Relaxed structures from a DFT study of an adlayer of atomic Br on Si-terminated Mo3Si(110)

They can include metastable forms and reference structures, such as a clean host or a free molecule. Learned potentials proposed many of the starting structures, and made any amorphous part.

A slab (BrMo48Si24), relaxed in rev-vdW-DF2 with the first 32 atoms held:
73
Lattice="11.9807 0 0 -3.9936 11.2955 0 0 0 22.5" pbc="T T F"
Si 5.99 0 6
Si 9.984 1.412 6
Si 1.997 2.824 6
Si 5.99 4.236 6
Si -1.997 5.648 6
Si 1.997 7.06 6
Si 5.99 8.472 6
Si -1.997 9.884 6
Mo 0.499 0.706 6.865
Mo 3.494 0.706 6.865
Mo -0.499 3.53 6.865
Mo 8.486 3.53 6.865
Mo 4.493 6.354 6.865
Mo 7.488 6.354 6.865
Mo 0.499 9.178 6.865
Mo 3.494 9.178 6.865
Mo 7.987 0.706 7.729
Mo 5.99 2.118 7.729
Mo 3.994 3.53 7.729
Mo 1.997 4.942 7.729
Mo 0 6.354 7.729
Mo -1.997 7.766 7.729
Mo 7.987 9.178 7.729
Mo 5.99 10.589 7.729
Mo 1.498 2.118 8.594
Mo 10.483 2.118 8.594
Mo 6.489 4.942 8.594
Mo 9.485 4.942 8.594
Mo 2.496 7.766 8.594
Mo 5.491 7.766 8.594
Mo -1.498 10.589 8.594
Mo 1.498 10.589 8.594
Si 0.011 0.015 9.445
Si 3.983 1.404 9.435
Si 7.997 2.837 9.435
Si -0.009 4.222 9.442
Si 3.999 5.659 9.437
Si 7.979 7.048 9.439
Si 0.002 8.475 9.447
Si 3.982 9.871 9.435
Mo 9.425 0.622 10.316
Mo 6.552 0.792 10.316
Mo 5.43 3.444 10.319
Mo 2.553 3.613 10.32
Mo 1.427 6.281 10.324
Mo -1.432 6.431 10.315
Mo -2.543 9.096 10.319
Mo 6.546 9.267 10.312
Mo 0.005 10.6 11.132
Mo 2.001 0.705 11.174
Mo -0.003 2.113 11.167
Mo 9.979 3.527 11.16
Mo 7.984 4.931 11.159
Mo 5.982 6.346 11.157
Mo 3.992 7.766 11.161
Mo 1.996 9.184 11.157
Mo 8.421 7.679 12.042
Mo 4.448 2.055 12.109
Mo 7.533 2.18 12.107
Mo 0.439 4.87 12.105
Mo 3.538 5.005 12.107
Mo -0.4 7.887 12.137
Mo 4.449 10.526 12.102
Mo 7.532 10.636 12.121
Si 6.028 0.06 12.684
Si 9.941 1.344 12.69
Si 2.037 2.894 12.689
Si 5.944 4.169 12.69
Si -1.945 5.729 12.687
Si 1.956 6.99 12.694
Si 6.036 8.53 12.682
Si -2.051 9.855 12.724
Br -0.814 9.003 14.666

A slab (BrMo48Si24), relaxed in rev-vdW-DF2 with the first 32 atoms held:
73
Lattice="11.9807 0 0 -3.9936 11.2955 0 0 0 22.5" pbc="T T F"
Si 5.99 0 6
Si 9.984 1.412 6
Si 1.997 2.824 6
Si 5.99 4.236 6
Si -1.997 5.648 6
Si 1.997 7.06 6
Si 5.99 8.472 6
Si -1.997 9.884 6
Mo 0.499 0.706 6.865
Mo 3.494 0.706 6.865
Mo -0.499 3.53 6.865
Mo 8.486 3.53 6.865
Mo 4.493 6.354 6.865
Mo 7.488 6.354 6.865
Mo 0.499 9.178 6.865
Mo 3.494 9.178 6.865
Mo 7.987 0.706 7.729
Mo 5.99 2.118 7.729
Mo 3.994 3.53 7.729
Mo 1.997 4.942 7.729
Mo 0 6.354 7.729
Mo -1.997 7.766 7.729
Mo 7.987 9.178 7.729
Mo 5.99 10.589 7.729
Mo 1.498 2.118 8.594
Mo 10.483 2.118 8.594
Mo 6.489 4.942 8.594
Mo 9.485 4.942 8.594
Mo 2.496 7.766 8.594
Mo 5.491 7.766 8.594
Mo -1.498 10.589 8.594
Mo 1.498 10.589 8.594
Si 0.004 0.006 9.435
Si 3.991 1.401 9.437
Si 7.999 2.833 9.432
Si -0.009 4.234 9.424
Si 4.009 5.662 9.442
Si 7.969 7.043 9.444
Si 0.008 8.47 9.421
Si 3.977 9.879 9.447
Mo 9.417 0.624 10.319
Mo 6.569 0.798 10.341
Mo 5.459 3.439 10.323
Mo 2.563 3.621 10.309
Mo 1.439 6.272 10.318
Mo -1.445 6.438 10.319
Mo -2.572 9.086 10.313
Mo 6.518 9.27 10.325
Mo 0.023 2.141 11.123
Mo -0.044 10.555 11.121
Mo 1.989 0.705 11.153
Mo 9.982 3.536 11.151
Mo 7.977 4.928 11.179
Mo 5.986 6.351 11.17
Mo 3.992 7.768 11.176
Mo 1.988 9.169 11.162
Mo 4.431 2.037 12.088
Mo 0.448 4.877 12.1
Mo 3.54 4.998 12.108
Mo 8.428 7.701 12.107
Mo -0.463 7.827 12.104
Mo 4.411 10.52 12.147
Mo 7.535 10.669 12.102
Mo 7.598 2.189 12.194
Si 5.88 0.016 12.629
Si 10.055 1.382 12.648
Si 2.038 2.892 12.682
Si 5.936 4.15 12.706
Si -1.957 5.711 12.689
Si 1.945 6.991 12.691
Si 6.031 8.552 12.706
Si -2.06 9.812 12.687
Br 7.668 0.614 14.507

A slab (BrMo48Si24), relaxed in rev-vdW-DF2 with the first 32 atoms held:
73
Lattice="11.9807 0 0 -3.9936 11.2955 0 0 0 22.5" pbc="T T F"
Si 5.99 0 6
Si 9.984 1.412 6
Si 1.997 2.824 6
Si 5.99 4.236 6
Si -1.997 5.648 6
Si 1.997 7.06 6
Si 5.99 8.472 6
Si -1.997 9.884 6
Mo 0.499 0.706 6.865
Mo 3.494 0.706 6.865
Mo -0.499 3.53 6.865
Mo 8.486 3.53 6.865
Mo 4.493 6.354 6.865
Mo 7.488 6.354 6.865
Mo 0.499 9.178 6.865
Mo 3.494 9.178 6.865
Mo 7.987 0.706 7.729
Mo 5.99 2.118 7.729
Mo 3.994 3.53 7.729
Mo 1.997 4.942 7.729
Mo 0 6.354 7.729
Mo -1.997 7.766 7.729
Mo 7.987 9.178 7.729
Mo 5.99 10.589 7.729
Mo 1.498 2.118 8.594
Mo 10.483 2.118 8.594
Mo 6.489 4.942 8.594
Mo 9.485 4.942 8.594
Mo 2.496 7.766 8.594
Mo 5.491 7.766 8.594
Mo -1.498 10.589 8.594
Mo 1.498 10.589 8.594
Si 0.008 0.013 9.439
Si 3.985 1.395 9.439
Si 7.997 2.836 9.439
Si -0.006 4.228 9.449
Si 4.006 5.658 9.438
Si 7.974 7.046 9.439
Si 0.006 8.486 9.438
Si 3.986 9.873 9.437
Mo 9.424 0.62 10.322
Mo 6.55 0.788 10.318
Mo 5.435 3.441 10.317
Mo 2.559 3.608 10.31
Mo 1.448 6.284 10.324
Mo -1.445 6.439 10.31
Mo -2.561 9.095 10.317
Mo 6.547 9.262 10.318
Mo 1.997 0.706 11.164
Mo -0.001 2.113 11.165
Mo 9.98 3.527 11.165
Mo 7.987 4.942 11.164
Mo 5.985 6.354 11.163
Mo 3.986 7.767 11.153
Mo 2.001 9.171 11.153
Mo 0.002 10.585 11.163
Mo 4.444 2.052 12.106
Mo 7.529 2.177 12.111
Mo 0.465 4.894 12.066
Mo 3.53 5.012 12.086
Mo 8.441 7.698 12.105
Mo -0.444 7.823 12.086
Mo 4.446 10.523 12.112
Mo 7.53 10.648 12.111
Si 6.031 0.06 12.687
Si 9.937 1.345 12.693
Si 2.04 2.898 12.687
Si 5.939 4.172 12.684
Si -1.942 5.713 12.687
Si 6.034 8.53 12.687
Si -2.039 9.814 12.684
Si 1.982 7.039 12.806
Br 2.252 7.415 15.067

A slab (BrMo48Si24), relaxed in rev-vdW-DF2 with the first 32 atoms held:
73
Lattice="11.9807 0 0 -3.9936 11.2955 0 0 0 22.5" pbc="T T F"
Si 5.99 0 6
Si 9.984 1.412 6
Si 1.997 2.824 6
Si 5.99 4.236 6
Si -1.997 5.648 6
Si 1.997 7.06 6
Si 5.99 8.472 6
Si -1.997 9.884 6
Mo 0.499 0.706 6.865
Mo 3.494 0.706 6.865
Mo -0.499 3.53 6.865
Mo 8.486 3.53 6.865
Mo 4.493 6.354 6.865
Mo 7.488 6.354 6.865
Mo 0.499 9.178 6.865
Mo 3.494 9.178 6.865
Mo 7.987 0.706 7.729
Mo 5.99 2.118 7.729
Mo 3.994 3.53 7.729
Mo 1.997 4.942 7.729
Mo 0 6.354 7.729
Mo -1.997 7.766 7.729
Mo 7.987 9.178 7.729
Mo 5.99 10.589 7.729
Mo 1.498 2.118 8.594
Mo 10.483 2.118 8.594
Mo 6.489 4.942 8.594
Mo 9.485 4.942 8.594
Mo 2.496 7.766 8.594
Mo 5.491 7.766 8.594
Mo -1.498 10.589 8.594
Mo 1.498 10.589 8.594
Si 3.978 1.407 9.447
Si 7.991 2.829 9.436
Si -0.003 4.225 9.437
Si 4.006 5.657 9.433
Si 7.978 7.058 9.425
Si 0.016 8.485 9.442
Si 3.976 9.867 9.444
Si -3.986 11.294 9.421
Mo 9.41 0.614 10.313
Mo 6.518 0.798 10.325
Mo 5.423 3.447 10.319
Mo 2.575 3.621 10.339
Mo 1.467 6.263 10.323
Mo -1.429 6.444 10.31
Mo -2.553 9.096 10.318
Mo 6.543 9.262 10.319
Mo -0.042 2.083 11.12
Mo 8.011 4.965 11.122
Mo 1.99 0.698 11.162
Mo 9.978 3.528 11.153
Mo 5.99 6.359 11.151
Mo 3.985 7.752 11.179
Mo 1.994 9.175 11.171
Mo 0 10.592 11.176
Mo 4.412 2.047 12.149
Mo 7.537 2.198 12.102
Mo 0.438 4.861 12.089
Mo 8.437 7.7 12.1
Mo -0.452 7.821 12.108
Mo 4.436 10.525 12.108
Mo 7.526 10.65 12.104
Mo 3.605 5.01 12.195
Si 1.889 2.841 12.631
Si 6.063 4.205 12.648
Si 6.033 0.08 12.706
Si 9.923 1.341 12.686
Si -1.955 5.715 12.682
Si 1.945 6.972 12.706
Si 6.031 8.534 12.689
Si -2.047 9.814 12.691
Br 3.68 3.425 14.511

A slab (Br4Mo48Si24), relaxed in rev-vdW-DF2 with the first 32 atoms held:
76
Lattice="11.9807 0 0 -3.9936 11.2955 0 0 0 22.5" pbc="T T F"
Si 5.99 0 6
Si 9.984 1.412 6
Si 1.997 2.824 6
Si 5.99 4.236 6
Si -1.997 5.648 6
Si 1.997 7.06 6
Si 5.99 8.472 6
Si -1.997 9.884 6
Mo 0.499 0.706 6.865
Mo 3.494 0.706 6.865
Mo -0.499 3.53 6.865
Mo 8.486 3.53 6.865
Mo 4.493 6.354 6.865
Mo 7.488 6.354 6.865
Mo 0.499 9.178 6.865
Mo 3.494 9.178 6.865
Mo 7.987 0.706 7.729
Mo 5.99 2.118 7.729
Mo 3.994 3.53 7.729
Mo 1.997 4.942 7.729
Mo 0 6.354 7.729
Mo -1.997 7.766 7.729
Mo 7.987 9.178 7.729
Mo 5.99 10.589 7.729
Mo 1.498 2.118 8.594
Mo 10.483 2.118 8.594
Mo 6.489 4.942 8.594
Mo 9.485 4.942 8.594
Mo 2.496 7.766 8.594
Mo 5.491 7.766 8.594
Mo -1.498 10.589 8.594
Mo 1.498 10.589 8.594
Si 3.992 1.401 9.433
Si -0.001 4.225 9.433
Si 7.986 7.049 9.433
Si 3.992 9.873 9.433
Si 0.002 0 9.452
Si 7.989 2.824 9.452
Si 3.995 5.648 9.452
Si 0.002 8.472 9.451
Mo 9.434 0.626 10.33
Mo 6.547 0.789 10.311
Mo 5.44 3.45 10.329
Mo 2.554 3.613 10.312
Mo 1.446 6.274 10.329
Mo -1.44 6.437 10.311
Mo -2.547 9.098 10.33
Mo 6.547 9.261 10.312
Mo 1.998 0.703 11.127
Mo 9.985 3.526 11.127
Mo 5.992 6.35 11.127
Mo 1.998 9.174 11.127
Mo 0.002 2.109 11.156
Mo 7.989 4.932 11.155
Mo 3.996 7.756 11.156
Mo 0.003 10.58 11.156
Mo 4.428 2.001 12.043
Mo 0.434 4.824 12.043
Mo 8.42 7.648 12.043
Mo 4.428 10.472 12.043
Mo 7.551 2.249 12.157
Mo 3.557 5.072 12.157
Mo -0.435 7.897 12.156
Mo 7.551 10.72 12.157
Si 6.057 0.066 12.684
Si 9.973 1.36 12.726
Si 2.064 2.889 12.684
Si 5.978 4.184 12.725
Si -1.93 5.713 12.684
Si 1.985 7.008 12.725
Si 6.057 8.537 12.684
Si -2.008 9.832 12.725
Br 8.763 2.175 14.671
Br 4.768 4.996 14.671
Br 0.776 7.821 14.672
Br -3.217 10.645 14.671

A slab (Br4Mo48Si24), relaxed in rev-vdW-DF2 with the first 32 atoms held:
76
Lattice="11.9807 0 0 -3.9936 11.2955 0 0 0 22.5" pbc="T T F"
Si 5.99 0 6
Si 9.984 1.412 6
Si 1.997 2.824 6
Si 5.99 4.236 6
Si -1.997 5.648 6
Si 1.997 7.06 6
Si 5.99 8.472 6
Si -1.997 9.884 6
Mo 0.499 0.706 6.865
Mo 3.494 0.706 6.865
Mo -0.499 3.53 6.865
Mo 8.486 3.53 6.865
Mo 4.493 6.354 6.865
Mo 7.488 6.354 6.865
Mo 0.499 9.178 6.865
Mo 3.494 9.178 6.865
Mo 7.987 0.706 7.729
Mo 5.99 2.118 7.729
Mo 3.994 3.53 7.729
Mo 1.997 4.942 7.729
Mo 0 6.354 7.729
Mo -1.997 7.766 7.729
Mo 7.987 9.178 7.729
Mo 5.99 10.589 7.729
Mo 1.498 2.118 8.594
Mo 10.483 2.118 8.594
Mo 6.489 4.942 8.594
Mo 9.485 4.942 8.594
Mo 2.496 7.766 8.594
Mo 5.491 7.766 8.594
Mo -1.498 10.589 8.594
Mo 1.498 10.589 8.594
Si 3.984 1.405 9.43
Si 7.994 2.837 9.44
Si -0.011 4.235 9.436
Si 3.988 5.649 9.438
Si 7.981 7.058 9.44
Si 3.986 9.874 9.438
Si -3.989 11.293 9.447
Si -0.002 8.475 9.457
Mo 9.432 0.624 10.31
Mo 6.545 0.797 10.31
Mo 5.42 3.452 10.321
Mo 2.562 3.611 10.315
Mo 1.435 6.284 10.331
Mo -1.463 6.445 10.321
Mo -2.549 9.097 10.335
Mo 6.564 9.251 10.325
Mo 0.005 2.127 11.123
Mo 5.971 6.336 11.122
Mo 3.987 7.758 11.136
Mo 0.005 10.604 11.133
Mo 2.006 0.727 11.154
Mo 9.975 3.516 11.166
Mo 7.975 4.923 11.157
Mo 1.996 9.18 11.164
Mo 0.416 4.846 12.046
Mo 4.435 10.507 12.048
Mo 4.437 2.054 12.109
Mo 7.528 2.155 12.125
Mo 3.592 5.061 12.132
Mo 8.371 7.588 12.095
Mo 7.616 10.744 12.112
Mo -0.392 7.876 12.164
Si 6.028 0.067 12.683
Si 9.93 1.364 12.723
Si 2.041 2.915 12.688
Si 5.951 4.163 12.696
Si -1.938 5.719 12.689
Si 1.939 7.031 12.736
Si 5.97 8.53 12.695
Si -2.034 9.874 12.701
Br 11.19 0.464 14.642
Br 7.273 7.721 14.607
Br 3.142 6.199 14.67
Br -0.903 8.955 14.658

A slab (Br4Mo48Si24), relaxed in rev-vdW-DF2 with the first 32 atoms held:
76
Lattice="11.9807 0 0 -3.9936 11.2955 0 0 0 22.5" pbc="T T F"
Si 5.99 0 6
Si 9.984 1.412 6
Si 1.997 2.824 6
Si 5.99 4.236 6
Si -1.997 5.648 6
Si 1.997 7.06 6
Si 5.99 8.472 6
Si -1.997 9.884 6
Mo 0.499 0.706 6.865
Mo 3.494 0.706 6.865
Mo -0.499 3.53 6.865
Mo 8.486 3.53 6.865
Mo 4.493 6.354 6.865
Mo 7.488 6.354 6.865
Mo 0.499 9.178 6.865
Mo 3.494 9.178 6.865
Mo 7.987 0.706 7.729
Mo 5.99 2.118 7.729
Mo 3.994 3.53 7.729
Mo 1.997 4.942 7.729
Mo 0 6.354 7.729
Mo -1.997 7.766 7.729
Mo 7.987 9.178 7.729
Mo 5.99 10.589 7.729
Mo 1.498 2.118 8.594
Mo 10.483 2.118 8.594
Mo 6.489 4.942 8.594
Mo 9.485 4.942 8.594
Mo 2.496 7.766 8.594
Mo 5.491 7.766 8.594
Mo -1.498 10.589 8.594
Mo 1.498 10.589 8.594
Si 0.001 0.012 9.436
Si 3.99 1.407 9.444
Si -0.003 4.222 9.444
Si 7.987 7.046 9.429
Si 0.002 8.473 9.442
Si 3.991 9.878 9.432
Si 7.987 2.83 9.454
Si 4 5.646 9.458
Mo 9.416 0.637 10.319
Mo 6.521 0.809 10.316
Mo 5.447 3.444 10.34
Mo 2.559 3.595 10.323
Mo 1.449 6.273 10.323
Mo -1.443 6.44 10.315
Mo -2.542 9.081 10.32
Mo 6.558 9.262 10.311
Mo 1.974 0.675 11.127
Mo 9.987 3.531 11.134
Mo 6.01 6.373 11.124
Mo 2 9.179 11.124
Mo -0.004 10.575 11.147
Mo -0.006 2.098 11.181
Mo 8.001 4.951 11.158
Mo 4.001 7.774 11.154
Mo 4.437 10.502 12.044
Mo 4.396 1.927 12.107
Mo 0.446 4.833 12.052
Mo 3.546 5.088 12.123
Mo 8.445 7.689 12.107
Mo -0.416 7.898 12.13
Mo 7.511 10.641 12.127
Mo 7.567 2.267 12.161
Si 6.064 0.059 12.686
Si 9.954 1.349 12.729
Si 2.013 2.884 12.711
Si 5.995 4.193 12.704
Si -1.919 5.715 12.69
Si 1.988 7.01 12.726
Si 6.042 8.526 12.683
Si -2.056 9.822 12.693
Br 3.229 1.875 14.598
Br 4.786 5.098 14.596
Br 8.735 2.213 14.676
Br 0.806 7.854 14.671

A slab (Br4Mo48Si24), relaxed in rev-vdW-DF2 with the first 32 atoms held:
76
Lattice="11.9807 0 0 -3.9936 11.2955 0 0 0 22.5" pbc="T T F"
Si 5.99 0 6
Si 9.984 1.412 6
Si 1.997 2.824 6
Si 5.99 4.236 6
Si -1.997 5.648 6
Si 1.997 7.06 6
Si 5.99 8.472 6
Si -1.997 9.884 6
Mo 0.499 0.706 6.865
Mo 3.494 0.706 6.865
Mo -0.499 3.53 6.865
Mo 8.486 3.53 6.865
Mo 4.493 6.354 6.865
Mo 7.488 6.354 6.865
Mo 0.499 9.178 6.865
Mo 3.494 9.178 6.865
Mo 7.987 0.706 7.729
Mo 5.99 2.118 7.729
Mo 3.994 3.53 7.729
Mo 1.997 4.942 7.729
Mo 0 6.354 7.729
Mo -1.997 7.766 7.729
Mo 7.987 9.178 7.729
Mo 5.99 10.589 7.729
Mo 1.498 2.118 8.594
Mo 10.483 2.118 8.594
Mo 6.489 4.942 8.594
Mo 9.485 4.942 8.594
Mo 2.496 7.766 8.594
Mo 5.491 7.766 8.594
Mo -1.498 10.589 8.594
Mo 1.498 10.589 8.594
Si 0.003 0.008 9.443
Si 3.991 1.405 9.444
Si 7.99 2.831 9.444
Si -0.003 4.227 9.443
Si 3.996 5.656 9.443
Si 7.984 7.052 9.444
Si 0.003 8.479 9.444
Si 3.991 9.875 9.443
Mo 9.415 0.64 10.317
Mo 6.524 0.807 10.318
Mo 5.457 3.429 10.318
Mo 2.566 3.596 10.317
Mo 1.428 6.288 10.317
Mo -1.463 6.455 10.318
Mo -2.53 9.077 10.318
Mo 6.559 9.243 10.317
Mo 1.99 0.697 11.13
Mo 9.99 3.539 11.131
Mo 5.984 6.345 11.13
Mo 2.003 9.186 11.131
Mo 0 2.118 11.177
Mo 7.987 4.942 11.151
Mo 3.994 7.766 11.177
Mo 0 10.589 11.151
Mo 4.414 1.972 12.137
Mo 7.568 2.264 12.138
Mo 0.46 4.857 12.057
Mo 3.534 5.027 12.057
Mo 8.407 7.62 12.137
Mo -0.419 7.912 12.138
Mo 4.454 10.505 12.057
Mo 7.528 10.675 12.057
Si 6.067 0.063 12.69
Si 9.959 1.35 12.727
Si 2.022 2.885 12.726
Si 5.914 4.173 12.691
Si -1.92 5.711 12.69
Si 1.972 6.998 12.726
Si 6.015 8.533 12.726
Si -2.073 9.82 12.691
Br 3.216 1.988 14.662
Br 8.764 2.248 14.662
Br 7.21 7.636 14.662
Br 0.777 7.896 14.662

A slab (Br6Mo48Si24), relaxed in rev-vdW-DF2 with the first 32 atoms held:
78
Lattice="11.9807 0 0 -3.9936 11.2955 0 0 0 22.5" pbc="T T F"
Si 5.99 0 6
Si 9.984 1.412 6
Si 1.997 2.824 6
Si 5.99 4.236 6
Si -1.997 5.648 6
Si 1.997 7.06 6
Si 5.99 8.472 6
Si -1.997 9.884 6
Mo 0.499 0.706 6.865
Mo 3.494 0.706 6.865
Mo -0.499 3.53 6.865
Mo 8.486 3.53 6.865
Mo 4.493 6.354 6.865
Mo 7.488 6.354 6.865
Mo 0.499 9.178 6.865
Mo 3.494 9.178 6.865
Mo 7.987 0.706 7.729
Mo 5.99 2.118 7.729
Mo 3.994 3.53 7.729
Mo 1.997 4.942 7.729
Mo 0 6.354 7.729
Mo -1.997 7.766 7.729
Mo 7.987 9.178 7.729
Mo 5.99 10.589 7.729
Mo 1.498 2.118 8.594
Mo 10.483 2.118 8.594
Mo 6.489 4.942 8.594
Mo 9.485 4.942 8.594
Mo 2.496 7.766 8.594
Mo 5.491 7.766 8.594
Mo -1.498 10.589 8.594
Mo 1.498 10.589 8.594
Si 3.985 1.409 9.438
Si 7.984 2.818 9.441
Si -0.006 4.239 9.43
Si 7.979 7.057 9.438
Si -0.003 8.466 9.441
Si 3.988 9.887 9.43
Si 11.978 0.005 9.452
Si 3.991 5.652 9.452
Mo 9.431 0.62 10.334
Mo 6.56 0.781 10.325
Mo 5.426 3.462 10.319
Mo 2.532 3.625 10.317
Mo 1.444 6.268 10.334
Mo -1.427 6.429 10.324
Mo -2.561 9.11 10.318
Mo 6.526 9.273 10.317
Mo -0.002 2.119 11.124
Mo 9.977 3.53 11.124
Mo 7.982 4.941 11.131
Mo 3.991 7.767 11.124
Mo 1.99 9.178 11.124
Mo -0.005 10.589 11.131
Mo 1.991 0.704 11.159
Mo 5.985 6.352 11.159
Mo 4.417 2.032 12.05
Mo 8.411 7.679 12.049
Mo 7.609 2.271 12.107
Mo 0.383 4.766 12.098
Mo -0.379 7.918 12.107
Mo 4.376 10.413 12.098
Mo 3.606 5.039 12.164
Mo 7.6 10.687 12.164
Si 5.965 0.073 12.696
Si 9.942 1.408 12.693
Si 2.054 2.895 12.69
Si 5.939 4.19 12.732
Si -2.021 5.721 12.695
Si 1.955 7.055 12.693
Si 6.048 8.543 12.69
Si -2.048 9.838 12.733
Br 11.059 0.5 14.645
Br -0.726 4.903 14.606
Br 3.074 6.148 14.645
Br 3.269 10.552 14.605
Br 7.165 3.31 14.653
Br -0.824 8.956 14.654

A slab (Br6Mo48Si24), relaxed in rev-vdW-DF2 with the first 32 atoms held:
78
Lattice="11.9807 0 0 -3.9936 11.2955 0 0 0 22.5" pbc="T T F"
Si 5.99 0 6
Si 9.984 1.412 6
Si 1.997 2.824 6
Si 5.99 4.236 6
Si -1.997 5.648 6
Si 1.997 7.06 6
Si 5.99 8.472 6
Si -1.997 9.884 6
Mo 0.499 0.706 6.865
Mo 3.494 0.706 6.865
Mo -0.499 3.53 6.865
Mo 8.486 3.53 6.865
Mo 4.493 6.354 6.865
Mo 7.488 6.354 6.865
Mo 0.499 9.178 6.865
Mo 3.494 9.178 6.865
Mo 7.987 0.706 7.729
Mo 5.99 2.118 7.729
Mo 3.994 3.53 7.729
Mo 1.997 4.942 7.729
Mo 0 6.354 7.729
Mo -1.997 7.766 7.729
Mo 7.987 9.178 7.729
Mo 5.99 10.589 7.729
Mo 1.498 2.118 8.594
Mo 10.483 2.118 8.594
Mo 6.489 4.942 8.594
Mo 9.485 4.942 8.594
Mo 2.496 7.766 8.594
Mo 5.491 7.766 8.594
Mo -1.498 10.589 8.594
Mo 1.498 10.589 8.594
Si 3.986 1.414 9.426
Si 7.982 2.826 9.44
Si -0.009 4.247 9.435
Si 3.987 5.652 9.448
Si 7.986 7.059 9.442
Si -0.002 8.469 9.445
Si 3.988 9.876 9.436
Si -3.993 11.293 9.445
Mo 9.424 0.629 10.316
Mo 6.549 0.793 10.306
Mo 5.429 3.455 10.329
Mo 2.536 3.629 10.317
Mo 1.435 6.277 10.337
Mo -1.448 6.44 10.336
Mo -2.557 9.097 10.33
Mo 6.558 9.249 10.323
Mo 1.998 0.72 11.143
Mo 0 2.128 11.116
Mo 9.968 3.513 11.128
Mo 7.975 4.928 11.13
Mo 5.978 6.343 11.133
Mo 3.99 7.762 11.139
Mo 0.007 10.605 11.117
Mo 1.999 9.19 11.151
Mo 4.402 2.019 12.043
Mo 4.417 10.495 12.05
Mo 7.588 2.208 12.144
Mo 0.386 4.773 12.093
Mo 8.375 7.59 12.111
Mo -0.367 7.938 12.12
Mo 7.608 10.732 12.104
Mo 3.604 5.053 12.161
Si 6.039 0.089 12.688
Si 9.941 1.38 12.716
Si 2.052 2.903 12.688
Si 5.937 4.215 12.726
Si 9.963 5.691 12.698
Si 1.943 7.04 12.71
Si 5.98 8.543 12.706
Si -2.039 9.869 12.697
Br 11.139 0.505 14.639
Br -0.749 4.911 14.616
Br 7.275 7.72 14.619
Br -0.888 8.9 14.634
Br 7.12 3.376 14.659
Br 3.094 6.138 14.66

A slab (Br6Mo48Si24), relaxed in rev-vdW-DF2 with the first 32 atoms held:
78
Lattice="11.9807 0 0 -3.9936 11.2955 0 0 0 22.5" pbc="T T F"
Si 5.99 0 6
Si 9.984 1.412 6
Si 1.997 2.824 6
Si 5.99 4.236 6
Si -1.997 5.648 6
Si 1.997 7.06 6
Si 5.99 8.472 6
Si -1.997 9.884 6
Mo 0.499 0.706 6.865
Mo 3.494 0.706 6.865
Mo -0.499 3.53 6.865
Mo 8.486 3.53 6.865
Mo 4.493 6.354 6.865
Mo 7.488 6.354 6.865
Mo 0.499 9.178 6.865
Mo 3.494 9.178 6.865
Mo 7.987 0.706 7.729
Mo 5.99 2.118 7.729
Mo 3.994 3.53 7.729
Mo 1.997 4.942 7.729
Mo 0 6.354 7.729
Mo -1.997 7.766 7.729
Mo 7.987 9.178 7.729
Mo 5.99 10.589 7.729
Mo 1.498 2.118 8.594
Mo 10.483 2.118 8.594
Mo 6.489 4.942 8.594
Mo 9.485 4.942 8.594
Mo 2.496 7.766 8.594
Mo 5.491 7.766 8.594
Mo -1.498 10.589 8.594
Mo 1.498 10.589 8.594
Si -0.002 0.009 9.443
Si 7.995 2.834 9.446
Si 3.988 5.65 9.44
Si 7.991 7.051 9.437
Si -0.007 8.466 9.437
Si 3.992 9.887 9.433
Si 3.983 1.418 9.45
Si -0.001 4.231 9.452
Mo 9.445 0.614 10.329
Mo 6.539 0.79 10.313
Mo 5.421 3.465 10.315
Mo 2.538 3.618 10.344
Mo 1.449 6.264 10.322
Mo -1.425 6.418 10.324
Mo -2.558 9.107 10.322
Mo 6.533 9.276 10.311
Mo 1.988 0.69 11.134
Mo -0.005 2.114 11.139
Mo 9.983 3.532 11.147
Mo 5.998 6.371 11.115
Mo 3.995 7.774 11.134
Mo 1.986 9.176 11.111
Mo 0.002 10.593 11.124
Mo 7.981 4.944 11.176
Mo 4.457 1.979 12.12
Mo 7.539 2.216 12.057
Mo 3.591 5.137 12.111
Mo 8.414 7.677 12.056
Mo -0.392 7.906 12.088
Mo 4.387 10.429 12.087
Mo 0.412 4.79 12.164
Mo 7.6 10.687 12.158
Si 6.003 0.046 12.719
Si 9.907 1.402 12.704
Si 1.98 2.872 12.707
Si 5.965 4.162 12.714
Si -1.984 5.732 12.716
Si 1.936 7 12.686
Si 6.056 8.538 12.681
Si -2.042 9.858 12.73
Br 11.088 0.49 14.637
Br 3.182 1.971 14.585
Br 4.765 5.19 14.597
Br -0.826 9.008 14.641
Br 3.233 10.482 14.636
Br -0.731 4.906 14.665
